Relaxed structures: P63/mmc Ho(10-10) on P63/mmc Mg3BN3(10-10)

3 cells of Ho(10-10) on 1 of Mg3BN3(10-10), with [1-210] along [1-210]; the film is strained by −2.1% and −3.9% in the plane and +1.8% along its normal. The learned potential PET-MAD placed the film on the substrate, for up to three pairs of terminations. DFT then relaxed up to 6 Å on each side of the interface, with the rest of the substrate held and the rest of the film rigid, and the same atoms of each slab alone.

The interface (12 B, 24 Ho, 36 Mg and 36 N atoms), relaxed in r2SCAN+rVV10:
108
Lattice="3.5211 0 0 0 15.99 0 0 0 43.2" pbc="T T F"
Mg 3.517 2.034 6.659
N 3.517 3.999 6.662
Mg 3.52 5.965 6.668
N 1.758 1.241 7.452
N 1.761 6.767 7.452
B 1.76 8.129 7.519
B 1.76 15.868 7.522
Mg 1.758 3.993 7.589
N 1.76 9.441 7.667
Mg 1.76 11.977 7.733
N 1.761 14.557 7.67
Mg 0 9.927 8.602
N 3.52 11.991 8.579
Mg 0 14.053 8.592
Mg 1.759 1.943 9.561
N 1.76 3.998 9.611
Mg 1.761 6.052 9.56
N 0.001 1.329 10.593
Mg 0 3.997 10.618
N 0.001 6.664 10.593
B 3.52 8.004 10.623
Mg 0.001 11.994 10.634
N 0 14.641 10.649
B 3.52 15.978 10.62
N 0.001 9.34 10.653
Mg 1.761 9.959 11.632
N 1.761 11.992 11.632
Mg 1.761 14.026 11.632
Mg 0 1.964 12.648
N 0 3.997 12.648
Mg 0 6.031 12.648
B 1.761 0 13.665
N 1.761 1.339 13.665
Mg 1.761 3.997 13.665
N 1.761 6.655 13.665
B 1.761 7.995 13.665
N 1.761 9.334 13.665
Mg 1.761 11.992 13.665
N 1.761 14.65 13.665
Mg 0 9.959 14.681
N 0 11.992 14.681
Mg 0 14.026 14.681
Mg 1.761 1.964 15.697
N 1.761 3.997 15.697
Mg 1.761 6.031 15.697
B 0 0 16.714
N 0 1.339 16.714
Mg 0 3.997 16.714
N 0 6.655 16.714
B 0 7.995 16.714
N 0 9.334 16.714
Mg 0 11.992 16.714
N 0 14.65 16.714
Mg 1.761 9.959 17.73
N 1.761 11.992 17.73
Mg 1.761 14.026 17.73
Mg 3.517 1.971 18.797
N 3.518 3.995 18.806
Mg 3.518 6.017 18.783
N 1.76 9.266 19.701
Mg 1.76 12.027 19.73
N 1.759 14.662 19.72
B 1.758 0.012 19.794
B 1.758 7.928 19.784
N 1.756 1.35 19.86
Mg 1.757 4.029 19.9
N 1.757 6.591 19.86
Mg 3.521 9.938 20.636
N 3.52 11.988 20.703
Mg 3.519 14.034 20.703
Mg 1.752 1.951 21.942
N 1.753 4.001 22.011
Mg 1.753 6.055 21.98
N 3.52 9.52 22.666
Mg 3.517 11.869 22.688
N 3.513 14.57 22.677
B 3.516 8.181 22.788
B 3.513 15.905 22.803
N 3.511 1.254 22.948
N 3.513 6.843 22.922
Mg 3.513 3.952 23.145
Mg 1.749 14.137 23.844
Mg 1.758 9.818 23.919
N 1.754 11.979 24.02
Ho 3.498 6.809 25.335
Ho 3.508 1.224 25.368
Ho 3.504 12.008 25.661
Ho 1.742 4.012 26.67
Ho 1.726 9.28 27.085
Ho 1.763 14.723 27.073
Ho 1.738 1.406 28.685
Ho 1.738 6.606 28.688
Ho 1.741 12.002 28.879
Ho 3.499 4.005 29.863
Ho 3.496 9.271 30.015
Ho 3.505 14.729 30.005
Ho 3.499 1.34 32.01
Ho 3.499 6.67 32.01
Ho 3.499 12 32.01
Ho 1.738 4.005 33.15
Ho 1.738 9.335 33.15
Ho 1.738 14.665 33.15
Ho 1.732 1.338 35.116
Ho 1.732 6.668 35.116
Ho 1.732 11.998 35.116
Ho 3.494 4.006 36.325
Ho 3.494 9.336 36.325
Ho 3.494 14.666 36.325

The slab of P63/mmc Mg3BN3(10-10) alone (12 B, 36 Mg and 36 N atoms), relaxed in r2SCAN+rVV10:
84
Lattice="3.5211 0 0 0 15.99 0 0 0 30.24" pbc="T T F"
Mg 3.517 2.034 6.554
N 3.517 3.999 6.557
Mg 3.52 5.965 6.563
N 1.758 1.241 7.347
N 1.761 6.767 7.347
B 1.76 8.129 7.414
B 1.76 15.868 7.418
Mg 1.758 3.993 7.485
N 1.76 9.441 7.562
Mg 1.76 11.977 7.628
N 1.761 14.557 7.565
Mg 0 9.927 8.497
N 3.52 11.991 8.474
Mg 0 14.053 8.488
Mg 1.759 1.943 9.456
N 1.76 3.998 9.506
Mg 1.761 6.052 9.455
N 0.001 1.329 10.489
Mg 0 3.997 10.513
N 0.001 6.664 10.488
B 3.52 8.004 10.518
N 0.001 9.34 10.548
Mg 0.001 11.994 10.53
N 0 14.641 10.544
B 3.52 15.978 10.516
Mg 1.761 9.959 11.527
N 1.761 11.992 11.527
Mg 1.761 14.026 11.527
Mg 0 1.964 12.543
N 0 3.997 12.543
Mg 0 6.031 12.543
B 1.761 0 13.56
N 1.761 1.339 13.56
Mg 1.761 3.997 13.56
N 1.761 6.655 13.56
B 1.761 7.995 13.56
N 1.761 9.334 13.56
Mg 1.761 11.992 13.56
N 1.761 14.65 13.56
Mg 0 9.959 14.576
N 0 11.992 14.576
Mg 0 14.026 14.576
Mg 1.761 1.964 15.593
N 1.761 3.997 15.593
Mg 1.761 6.031 15.593
B 0 0 16.609
N 0 1.339 16.609
Mg 0 3.997 16.609
N 0 6.655 16.609
B 0 7.995 16.609
N 0 9.334 16.609
Mg 0 11.992 16.609
N 0 14.65 16.609
Mg 1.761 9.959 17.626
N 1.761 11.992 17.626
Mg 1.761 14.026 17.626
Mg 0 1.939 18.625
Mg 0.001 6.018 18.632
N 0 3.984 18.653
N 1.761 1.405 19.638
N 1.761 6.705 19.576
B 1.76 8.039 19.63
B 1.76 0.066 19.67
Mg 1.761 3.861 19.656
N 1.759 9.377 19.689
Mg 1.759 11.958 19.664
N 1.759 14.712 19.685
Mg 3.52 9.946 20.735
N 3.52 11.996 20.67
Mg 3.52 14.057 20.699
Mg 1.761 6.082 21.561
N 1.761 4.007 21.716
Mg 1.761 1.935 21.775
Mg 0.001 4.257 22.549
N 0.001 1.274 22.563
N 0.001 6.476 22.562
B 3.52 7.793 22.727
Mg 3.518 12.049 22.7
B 3.52 15.962 22.744
N 3.519 9.147 22.802
N 3.519 14.598 22.859
Mg 1.758 9.985 23.57
N 1.758 11.93 23.635
Mg 1.758 13.888 23.678

The strained slab of P63/mmc Ho(10-10) alone (24 Ho atoms), relaxed in r2SCAN+rVV10:
24
Lattice="3.5211 0 0 0 15.99 0 0 0 24" pbc="T T F"
Ho 3.479 1.336 6.776
Ho 3.479 6.666 6.776
Ho 3.479 11.996 6.776
Ho 1.718 4.001 7.982
Ho 1.718 9.331 7.982
Ho 1.718 14.661 7.982
Ho 1.72 1.336 9.819
Ho 1.72 6.666 9.819
Ho 1.72 11.996 9.819
Ho 3.479 4.001 10.977
Ho 3.479 9.331 10.977
Ho 3.479 14.661 10.977
Ho 3.482 1.337 13.076
Ho 3.482 6.667 13.076
Ho 3.482 11.997 13.076
Ho 1.722 4.002 14.216
Ho 1.722 9.332 14.216
Ho 1.722 14.662 14.216
Ho 1.715 1.334 16.182
Ho 1.715 6.664 16.182
Ho 1.715 11.994 16.182
Ho 3.477 4.002 17.392
Ho 3.477 9.332 17.392
Ho 3.477 14.662 17.392
